Relaxed structures from a DFT study of interstitial H near the interface of amorphous SiO2 on amorphous InGaZnO4 (model 2)

They can include metastable forms and reference structures, such as a clean host or a free molecule. Learned potentials proposed many of the starting structures, and made any amorphous part.

A periodic cell (Ga20HIn20O150Si35Zn20, charge +1), relaxed in HSE06:
246
Lattice="11 0 0 0 11 0 0 0 26.7144" pbc="T T T"
O 6.868 1.24 0.086
O 3.579 9.096 0.136
In 0.118 9.158 0.072
Zn 8.943 1.063 0.199
O 7.127 3.718 0.547
Zn 10.616 3.443 0.608
O 6.745 6.753 0.701
H 9.284 7.576 0.737
O 6.804 9.315 0.926
Zn 5.782 10.922 0.854
O 9.709 10.495 1.018
Zn 2.732 7.61 1.24
Ga 2.55 10.597 1.151
O 9.88 7.882 1.429
O 9.405 2.333 1.696
Zn 2.236 2.675 1.712
O 4.032 6.294 1.717
O 4.223 0.041 1.84
O 1.473 9.226 1.808
O 9.014 5.329 1.942
O 0.817 4.174 2.017
O 1.6 0.929 2.139
Zn 10.867 6.245 2.187
In 8.424 9.345 2.371
Zn 10.524 0.799 2.46
In 7.891 3.395 2.639
In 5.794 6.686 2.595
O 1.554 6.866 2.885
O 3.414 3.396 2.976
In 2.94 5.355 3.271
O 6.565 2.051 3.449
O 7.539 7.666 3.428
Ga 4.581 10.282 3.52
O 6.797 5.106 3.633
Ga 1.625 8.601 3.642
O 8.929 10.919 3.562
Ga 8.562 5.982 3.728
O 3.527 8.794 3.727
O 6.397 10.202 3.754
In 0.136 3.683 3.931
Zn 4.747 2.447 3.99
O 0.162 1.694 4.23
Zn 1.911 0.858 4.278
O 9.153 4.049 4.337
O 10.185 6.598 4.304
O 4.502 6.337 4.425
O 3.865 0.655 4.516
Ga 7.316 0.717 4.509
O 0.914 10.04 4.603
O 1.595 4.719 5.099
Zn 10.081 0.143 5.175
Zn 6.905 8.687 5.155
Ga 5.772 5.183 5.325
O 4.563 3.728 5.54
O 1.788 7.812 5.517
Ga 3.724 7.78 5.47
O 8.629 1.384 5.685
O 5.048 9.064 5.958
In 0.248 6.398 6.119
O 6.652 6.766 6.133
O 8.363 9.578 6.071
Ga 2.8 3.679 6.16
O 6.19 0.977 6.26
O 2.36 1.873 6.263
In 9.022 3.291 6.401
O 7.05 4.255 6.406
In 4.313 0.111 6.541
Ga 1.101 9.53 6.459
O 0.024 0.028 6.915
O 9.55 5.352 7.05
O 3.952 6.737 7.029
Zn 7.894 0.437 7.336
Zn 6.19 2.719 7.3
Ga 7.747 5.833 7.322
O 2.713 9.898 7.253
Ga 0.897 1.554 7.405
O 10.891 3.083 7.351
O 10.88 8.363 7.421
Zn 5.555 7.771 7.503
Ga 9.056 8.867 7.581
O 2.839 4.176 7.907
O 8.061 2.325 8.144
O 1.05 6.128 8.159
O 8.224 7.421 8.338
Ga 2.96 6.018 8.376
O 4.408 0.649 8.596
Zn 10.96 4.553 8.634
O 8.379 10.147 8.775
Zn 3.333 2.562 8.895
O 5.409 3.099 9.011
O 5.427 8.784 9.049
O 1.652 1.515 9.076
O 7.186 5.29 9.055
Ga 0.648 7.851 9.227
In 3.543 9.729 9.178
O 2.556 7.763 9.532
Ga 8.605 2.725 9.836
O 4.181 5.809 9.803
Ga 8.698 6.214 9.824
Ga 5.654 4.688 9.918
O 0.491 9.604 10.029
Zn 9.812 10.593 10.049
O 9.493 4.417 10.125
O 9.963 1.531 10.164
O 10.307 7.113 10.224
In 7.006 8.977 10.329
In 5.285 1.38 10.418
Ga 0.689 2.006 10.537
O 3.709 2.666 10.86
O 1.042 3.809 10.881
O 7.356 2.172 11.109
O 3.465 10.576 11.056
Ga 3.694 7.084 11.151
O 7.858 7.153 11.182
O 6.081 10.667 11.29
O 8.696 9.752 11.525
Ga 2.734 3.907 11.694
O 5.935 4.772 11.739
In 1.55 10.115 11.74
Zn 10.576 4.68 11.928
O 5.289 7.89 11.876
O 0.915 1.106 12.108
O 3.002 5.675 12.248
In 9.635 7.966 12.256
O 2.687 8.261 12.265
In 7.595 0.41 12.458
Zn 6.912 3.406 12.685
O 10.759 6.327 12.823
In 6.675 6.434 12.781
In 4.361 9.651 12.756
Zn 1.45 7.047 13.175
O 0.294 9.068 13.285
O 6.176 1.844 13.491
O 2.595 3.421 13.459
O 10.333 3.459 13.612
O 8.072 4.731 13.563
O 8.148 7.585 13.834
O 2.433 10.473 13.789
O 8.955 0.666 13.866
In 0.946 2.112 13.896
O 5.589 10.483 14.155
In 3.461 5.08 14.282
O 5.27 6.219 14.413
Si 1.127 9.85 14.475
Si 9.169 4.08 14.59
Si 5.605 0.986 14.752
O 0.159 0.059 14.991
O 2.164 6.505 15.063
O 4.157 1.529 15.238
Si 9.521 10.946 15.157
O 8.312 2.992 15.434
Si 8.158 8.085 15.372
O 8.997 9.449 15.367
O 4.02 8.227 15.622
O 1.637 2.436 15.739
Si 5.292 7.23 15.714
O 1.429 8.906 15.741
O 9.855 4.985 15.768
O 6.591 8.144 15.805
O 6.598 1.118 16.035
Si 2.512 7.761 16.042
Si 3.159 2.395 16.144
O 3.857 3.974 16.16
O 9.182 0.749 16.506
Si 7.983 1.821 16.488
O 8.826 7.183 16.51
O 5.083 6.207 16.951
Si 9.387 5.8 17.091
Si 4.648 4.729 17.42
O 2.526 7.483 17.615
O 3.172 1.927 17.677
O 5.918 3.869 17.818
O 8.244 5.019 17.924
O 7.957 2.378 17.999
O 10.539 6.155 18.168
O 0.757 0.763 18.433
Si 7.385 3.788 18.499
O 3.651 4.813 18.658
Si 2.035 1.743 18.799
Si 2.564 7.896 19.175
O 1.421 3.158 19.274
O 9.879 9.753 19.285
O 2.968 9.436 19.415
Si 10.864 0.031 19.583
Si 10.855 6.525 19.716
O 1.128 7.505 19.772
O 2.908 1.046 19.979
O 3.644 7.038 19.993
O 7.315 3.801 20.105
Si 3.798 5.451 20.144
O 9.925 1.105 20.373
O 0.132 5.124 20.501
O 9.706 7.404 20.463
Si 2.566 10.564 20.512
Si 9.314 8.966 20.628
O 0.971 10.492 20.65
Si 1.273 3.98 20.656
O 5.253 5.253 20.735
O 2.659 4.739 21.031
O 7.729 9.016 21.011
Si 6.491 4.444 21.335
Si 9.414 0.563 21.817
O 1.003 2.867 21.798
O 9.841 9.953 21.866
O 3.224 10.373 21.948
O 7.8 0.498 21.971
O 7.415 5.485 22.121
O 5.878 3.291 22.281
Si 7.286 9.968 22.274
O 5.698 9.848 22.359
O 10.056 1.507 22.953
Si 4.417 10.577 22.987
Si 0.473 2.258 23.178
O 4.808 1.109 23.282
O 9.614 4.933 23.394
Si 8.265 5.84 23.434
O 8.873 7.348 23.403
Si 5.26 2.614 23.582
O 7.87 9.652 23.773
O 1.384 1.206 24.032
O 3.913 3.347 24.173
O 0.483 3.465 24.244
O 0.908 5.999 24.344
Si 8.916 8.597 24.423
O 3.954 9.908 24.376
Si 10.761 4.866 24.5
O 6.388 2.715 24.754
O 7.432 5.56 24.763
O 3.197 7.365 24.827
O 10.333 9.127 24.903
Si 2.05 6.381 25.424
Si 4.032 8.651 25.37
O 5.609 8.249 25.461
Si 1.169 1.28 25.646
Si 3.415 3.509 25.695
O 8.235 8.052 25.848
O 2.777 4.973 25.924
O 10.146 4.855 26.025
O 10.723 1.771 26.17
O 2.279 2.416 26.252
O 1.556 10.839 26.279
Si 6.251 2.698 26.364
Si 6.77 8.111 26.538
In 8.166 5.393 26.634
O 1.317 7.155 26.641
O 4.671 3.051 26.657

A periodic cell (Ga20HIn20O150Si35Zn20, net moment 1 μB), relaxed in HSE06:
246
Lattice="11 0 0 0 11 0 0 0 26.7144" pbc="T T T"
In 8.365 5.687 0.068
O 3.537 9.043 0.115
In 10.993 9.038 0.087
Zn 9.017 1.153 0.23
O 6.97 1.415 0.165
O 7.243 3.898 0.542
Zn 10.728 3.508 0.637
Zn 5.776 0.045 0.711
O 6.731 6.853 0.745
O 6.797 9.427 0.89
O 9.749 10.553 0.989
Ga 2.545 10.529 1.12
Zn 2.682 7.562 1.23
O 9.772 7.867 1.359
Zn 2.355 2.57 1.749
O 3.988 6.264 1.719
O 4.238 0.013 1.789
O 9.515 2.397 1.766
O 1.475 9.171 1.813
O 1.005 4.068 2.042
O 9.072 5.331 2.073
O 1.64 0.859 2.165
In 8.488 9.256 2.267
Zn 10.565 0.748 2.447
Zn 10.722 6.568 2.366
In 7.915 3.429 2.609
In 5.75 6.658 2.606
O 1.516 6.839 2.948
O 3.533 3.352 2.985
In 2.873 5.27 3.212
O 6.628 2.047 3.438
O 7.479 7.647 3.454
Ga 4.595 10.28 3.466
O 8.948 10.823 3.542
Ga 1.666 8.595 3.645
O 6.777 5.079 3.654
O 3.561 8.775 3.733
In 0.102 3.624 3.845
Ga 8.507 5.99 3.815
O 6.383 10.194 3.793
Zn 4.821 2.412 4.037
O 0.174 1.649 4.241
Zn 1.93 0.828 4.28
Ga 7.38 0.673 4.433
O 9.172 4.059 4.389
O 4.462 6.271 4.429
O 10.087 6.706 4.423
O 3.882 0.629 4.508
O 0.943 10.012 4.623
O 1.562 4.66 5.094
Zn 6.902 8.686 5.13
Zn 10.104 0.102 5.154
Ga 5.755 5.15 5.339
Ga 3.738 7.726 5.469
O 1.809 7.788 5.549
O 4.579 3.674 5.603
O 8.64 1.336 5.662
O 5.05 9.012 5.992
Ga 2.787 3.638 6.149
In 0.266 6.357 6.118
O 6.657 6.722 6.146
O 8.332 9.563 6.115
O 6.184 0.964 6.272
O 2.365 1.83 6.278
In 9.03 3.24 6.397
O 7.065 4.222 6.415
In 4.332 0.063 6.526
Ga 1.116 9.493 6.47
O 0.02 10.983 6.925
O 3.969 6.69 7.047
O 9.567 5.311 7.097
Zn 7.873 0.382 7.298
Zn 6.176 2.69 7.286
Ga 7.755 5.789 7.329
O 2.716 9.89 7.276
Ga 0.901 1.506 7.411
O 10.877 3.022 7.388
O 10.891 8.334 7.449
Zn 5.571 7.739 7.509
Ga 9.069 8.833 7.588
O 2.825 4.128 7.907
O 8.066 2.275 8.143
O 1.065 6.101 8.175
Ga 2.969 5.963 8.377
O 8.233 7.389 8.351
O 4.424 0.616 8.604
Zn 10.941 4.534 8.607
O 8.387 10.112 8.796
Zn 3.34 2.516 8.888
O 5.418 3.072 9.018
O 1.656 1.472 9.091
O 7.191 5.262 9.073
O 5.436 8.735 9.075
Ga 0.662 7.819 9.235
In 3.563 9.703 9.181
O 2.57 7.741 9.556
Ga 8.617 2.697 9.821
O 4.168 5.759 9.825
Ga 8.707 6.188 9.829
Ga 5.658 4.658 9.926
Zn 9.836 10.573 10.039
O 9.5 4.39 10.138
O 0.5 9.569 10.055
O 9.969 1.507 10.198
O 10.321 7.08 10.242
In 7.048 8.973 10.302
In 5.302 1.353 10.411
Ga 0.7 1.985 10.545
O 3.72 2.634 10.865
O 1.058 3.779 10.916
O 7.37 2.155 11.111
O 3.484 10.548 11.067
Ga 3.69 7.066 11.152
O 7.871 7.142 11.186
O 6.105 10.642 11.299
O 8.725 9.738 11.537
Ga 2.76 3.885 11.699
O 5.94 4.751 11.752
In 1.569 10.093 11.752
Zn 10.589 4.667 11.924
O 5.284 7.856 11.897
O 0.931 1.083 12.119
O 3.003 5.659 12.262
In 9.652 7.947 12.254
O 2.694 8.243 12.289
In 7.633 0.402 12.443
Zn 6.929 3.388 12.684
O 10.767 6.305 12.843
In 6.684 6.423 12.777
In 4.387 9.63 12.757
Zn 1.456 7.031 13.19
O 0.303 9.05 13.307
O 6.207 1.821 13.499
O 2.638 3.4 13.472
O 10.353 3.44 13.626
O 8.089 4.712 13.569
O 8.16 7.571 13.841
O 2.443 10.464 13.805
O 8.962 0.66 13.883
In 0.975 2.101 13.895
O 5.593 10.463 14.178
In 3.482 5.075 14.283
O 5.294 6.204 14.429
Si 1.139 9.837 14.489
Si 9.188 4.065 14.596
Si 5.627 0.969 14.758
O 0.17 0.044 15.01
O 2.184 6.49 15.087
O 4.181 1.525 15.242
Si 9.533 10.939 15.171
Si 8.174 8.074 15.376
O 9.004 9.442 15.38
O 8.329 2.989 15.456
O 4.04 8.215 15.633
O 1.66 2.433 15.742
Si 5.313 7.218 15.726
O 9.877 4.976 15.771
O 6.611 8.133 15.82
O 1.448 8.896 15.757
O 6.613 1.112 16.05
Si 3.184 2.396 16.141
Si 2.533 7.752 16.058
O 3.889 3.971 16.168
O 9.193 0.742 16.521
Si 7.995 1.816 16.505
O 8.849 7.174 16.513
O 5.106 6.202 16.969
Si 9.414 5.792 17.092
Si 4.669 4.724 17.436
O 2.557 7.488 17.634
O 3.196 1.935 17.677
O 5.941 3.874 17.853
O 8.275 5.012 17.932
O 7.967 2.375 18.018
O 10.572 6.15 18.163
O 0.783 0.762 18.414
Si 7.412 3.792 18.525
O 3.664 4.807 18.667
Si 2.052 1.748 18.791
Si 2.594 7.89 19.197
O 1.432 3.157 19.274
O 9.902 9.755 19.253
O 3.011 9.425 19.45
Si 10.887 0.03 19.562
Si 10.876 6.522 19.715
O 1.152 7.5 19.783
O 2.927 1.048 19.966
O 3.668 7.022 20.013
O 7.363 3.831 20.132
Si 3.816 5.433 20.16
O 9.957 1.112 20.349
O 9.716 7.408 20.435
O 0.146 5.121 20.5
Si 2.586 10.574 20.517
Si 9.324 8.971 20.595
O 0.991 10.485 20.628
Si 1.282 3.97 20.664
O 5.269 5.223 20.75
O 2.67 4.726 21.038
O 7.734 9.034 20.951
Si 6.505 4.422 21.373
Si 9.43 0.569 21.79
O 1.011 2.853 21.797
O 9.851 9.958 21.828
O 7.811 0.517 21.896
O 3.225 10.439 21.966
O 7.367 5.448 22.237
Si 7.286 9.991 22.213
O 5.887 3.225 22.258
O 5.694 9.87 22.289
O 10.069 1.496 22.938
Si 4.44 10.586 22.989
Si 0.482 2.253 23.19
O 4.883 1.085 23.371
O 9.625 4.959 23.407
O 8.83 7.371 23.372
Si 8.268 5.851 23.512
Si 5.316 2.613 23.616
O 7.869 9.696 23.704
O 1.401 1.214 24.042
O 3.965 3.345 24.18
O 0.48 3.47 24.233
O 0.935 5.993 24.288
Si 8.888 8.628 24.39
O 3.955 9.884 24.355
Si 10.779 4.878 24.506
O 6.46 2.782 24.76
O 3.211 7.342 24.77
O 7.545 5.598 24.901
O 10.316 9.135 24.861
Si 2.059 6.373 25.384
Si 4.02 8.62 25.36
O 5.592 8.252 25.458
Si 1.221 1.278 25.668
Si 3.475 3.526 25.708
H 4.879 0.133 25.803
O 8.174 8.133 25.788
O 2.78 4.968 25.896
O 10.226 4.894 26.048
O 10.804 1.835 26.202
O 2.39 2.379 26.254
O 1.559 10.823 26.273
Si 6.363 2.868 26.381
Si 6.756 8.188 26.547
O 1.324 7.148 26.59
O 4.766 3.179 26.663

A periodic cell (Ga20HIn20O150Si35Zn20, charge -1), relaxed in HSE06:
246
Lattice="11 0 0 0 11 0 0 0 26.7144" pbc="T T T"
O 4.79 3.246 0.007
In 8.347 5.739 0.067
O 3.499 9.013 0.075
In 0.005 9.075 0.099
Zn 5.618 0.052 0.328
Zn 9.014 1.213 0.285
O 7.062 1.498 0.348
Zn 10.771 3.554 0.625
O 7.236 3.973 0.56
O 6.703 6.903 0.74
O 6.758 9.497 0.849
O 9.759 10.595 0.993
Ga 2.603 10.522 1.099
Zn 2.675 7.559 1.206
O 9.75 7.925 1.36
Zn 2.409 2.55 1.746
O 3.965 6.259 1.73
O 1.501 9.176 1.813
O 4.261 10.978 1.79
O 9.613 2.477 1.858
O 1.069 4.083 2.032
O 9.081 5.38 2.076
O 1.658 0.853 2.168
In 8.425 9.321 2.222
Zn 10.611 0.738 2.44
Zn 10.696 6.647 2.387
In 7.912 3.451 2.582
In 5.732 6.669 2.6
O 3.529 3.338 3.038
O 1.495 6.85 2.975
In 2.838 5.258 3.198
O 7.456 7.67 3.443
Ga 4.631 10.291 3.429
O 6.663 2.104 3.509
O 8.968 10.841 3.536
Ga 1.698 8.609 3.636
O 6.775 5.098 3.651
In 0.061 3.587 3.76
Ga 8.495 6.021 3.81
O 3.589 8.78 3.763
O 6.408 10.207 3.832
Zn 4.84 2.404 4.056
Zn 1.965 0.821 4.249
O 0.21 1.644 4.275
Ga 7.418 0.686 4.414
O 9.179 4.086 4.397
O 4.452 6.258 4.436
O 10.053 6.756 4.449
O 3.906 0.622 4.514
O 0.965 10.01 4.627
Zn 10.13 0.105 5.146
O 1.536 4.644 5.092
Zn 6.91 8.694 5.128
Ga 5.759 5.15 5.332
Ga 3.751 7.724 5.47
O 4.592 3.671 5.638
O 1.819 7.783 5.569
O 8.658 1.329 5.674
O 5.063 9.005 6.022
Ga 2.783 3.635 6.135
In 0.283 6.333 6.084
O 8.336 9.566 6.127
O 6.665 6.722 6.15
O 6.187 0.969 6.307
O 2.394 1.824 6.31
In 9.04 3.241 6.382
O 7.078 4.227 6.415
In 4.34 0.055 6.519
Ga 1.129 9.481 6.468
O 0.028 10.97 6.931
O 9.579 5.311 7.113
O 3.977 6.689 7.059
Zn 7.871 0.381 7.29
Zn 6.169 2.702 7.273
Ga 7.764 5.789 7.325
O 2.721 9.892 7.287
Ga 0.908 1.496 7.403
O 10.869 3.003 7.412
Zn 5.58 7.735 7.516
O 10.9 8.334 7.465
Ga 9.084 8.832 7.584
O 2.816 4.118 7.904
O 8.068 2.28 8.144
O 1.072 6.102 8.181
Ga 2.972 5.946 8.369
O 8.24 7.394 8.358
O 4.425 0.609 8.616
Zn 10.941 4.538 8.588
O 8.395 10.111 8.802
Zn 3.339 2.497 8.866
O 5.423 3.072 9.02
O 1.652 1.456 9.095
O 7.19 5.27 9.077
O 5.436 8.713 9.099
Ga 0.665 7.812 9.23
In 3.569 9.698 9.181
O 2.573 7.745 9.573
Ga 8.621 2.701 9.814
O 4.158 5.745 9.831
Ga 8.71 6.19 9.827
Ga 5.658 4.659 9.921
Zn 9.85 10.575 10.029
O 9.499 4.393 10.146
O 0.5 9.561 10.067
O 9.96 1.506 10.225
O 10.328 7.075 10.252
In 7.072 8.983 10.281
In 5.309 1.352 10.402
Ga 0.699 1.981 10.541
O 3.716 2.622 10.857
O 1.056 3.77 10.931
O 7.374 2.16 11.113
Ga 3.68 7.068 11.146
O 3.486 10.538 11.075
O 7.872 7.146 11.188
O 6.115 10.64 11.3
O 8.737 9.74 11.538
Ga 2.766 3.881 11.687
O 5.935 4.749 11.755
In 1.571 10.085 11.756
Zn 10.582 4.668 11.917
O 5.27 7.841 11.914
O 0.929 1.075 12.118
O 2.992 5.657 12.256
In 9.653 7.945 12.251
O 2.687 8.24 12.302
In 7.654 0.41 12.424
Zn 6.923 3.385 12.684
In 6.68 6.424 12.773
In 4.392 9.624 12.754
O 10.755 6.297 12.855
Zn 1.449 7.021 13.182
O 0.294 9.047 13.314
O 6.214 1.81 13.499
O 2.652 3.393 13.463
O 10.344 3.432 13.628
O 8.078 4.703 13.584
O 8.156 7.566 13.845
O 2.432 10.465 13.814
O 8.95 0.638 13.899
In 0.978 2.103 13.879
O 5.569 10.457 14.194
In 3.489 5.075 14.267
O 5.298 6.195 14.438
Si 1.131 9.831 14.495
Si 9.181 4.053 14.602
Si 5.621 0.966 14.756
O 0.162 0.033 15.029
O 2.177 6.476 15.072
O 4.177 1.539 15.231
Si 9.526 10.923 15.185
Si 8.168 8.06 15.382
O 9.009 9.422 15.402
O 8.328 2.975 15.466
O 4.032 8.2 15.638
O 1.65 2.45 15.725
Si 5.309 7.211 15.732
O 9.871 4.96 15.781
O 6.603 8.133 15.822
O 1.443 8.882 15.76
O 6.598 1.108 16.055
Si 3.176 2.41 16.124
Si 2.523 7.731 16.05
O 3.886 3.981 16.163
O 9.176 0.724 16.534
Si 7.984 1.804 16.515
O 8.822 7.146 16.521
O 5.11 6.199 16.98
Si 9.406 5.773 17.104
Si 4.67 4.718 17.438
O 2.541 7.435 17.62
O 3.176 1.952 17.657
O 5.945 3.867 17.843
O 7.955 2.358 18.03
O 8.284 4.989 17.96
O 10.572 6.145 18.16
O 0.757 0.772 18.384
Si 7.403 3.775 18.545
O 3.672 4.785 18.675
Si 2.029 1.752 18.767
Si 2.598 7.861 19.178
O 9.884 9.755 19.234
O 1.413 3.154 19.276
O 3.008 9.405 19.38
Si 10.878 0.025 19.539
Si 10.875 6.509 19.716
O 1.166 7.468 19.784
O 2.916 1.036 19.915
O 3.686 7.007 19.994
O 7.331 3.807 20.149
Si 3.81 5.416 20.169
O 9.967 1.109 20.343
O 9.723 7.409 20.424
O 0.12 5.104 20.5
Si 2.592 10.555 20.456
Si 9.326 8.97 20.588
O 0.997 10.455 20.57
Si 1.263 3.959 20.672
O 5.244 5.179 20.79
O 2.642 4.733 21.033
O 7.741 9.027 20.951
Si 6.499 4.402 21.413
Si 9.435 0.56 21.783
O 1.009 2.843 21.807
O 9.872 9.955 21.809
O 7.817 0.506 21.873
O 3.255 10.419 21.878
O 7.372 5.467 22.216
Si 7.287 9.985 22.215
O 5.931 3.222 22.34
O 5.703 9.834 22.292
O 10.073 1.481 22.934
Si 4.425 10.549 22.963
Si 0.478 2.247 23.207
O 4.868 1.061 23.279
O 9.621 4.976 23.393
O 8.826 7.385 23.37
Si 8.263 5.865 23.506
Si 5.332 2.547 23.67
O 7.896 9.716 23.697
O 1.397 1.221 24.069
O 3.984 3.296 24.223
O 0.446 3.468 24.236
O 3.839 9.766 24.222
O 0.937 5.981 24.285
Si 8.888 8.635 24.4
Si 10.764 4.887 24.504
O 6.465 2.701 24.826
O 3.229 7.276 24.789
O 7.538 5.604 24.889
O 10.32 9.127 24.871
Si 3.999 8.611 25.32
Si 2.056 6.343 25.398
O 5.584 8.284 25.422
Si 1.228 1.284 25.7
Si 3.502 3.506 25.749
H 4.808 0.48 25.788
O 8.155 8.142 25.785
O 2.756 4.929 25.907
O 10.204 4.914 26.042
O 10.818 1.863 26.235
O 2.405 2.367 26.292
O 1.533 10.819 26.296
Si 6.381 2.855 26.451
Si 6.727 8.24 26.536
O 1.304 7.121 26.594
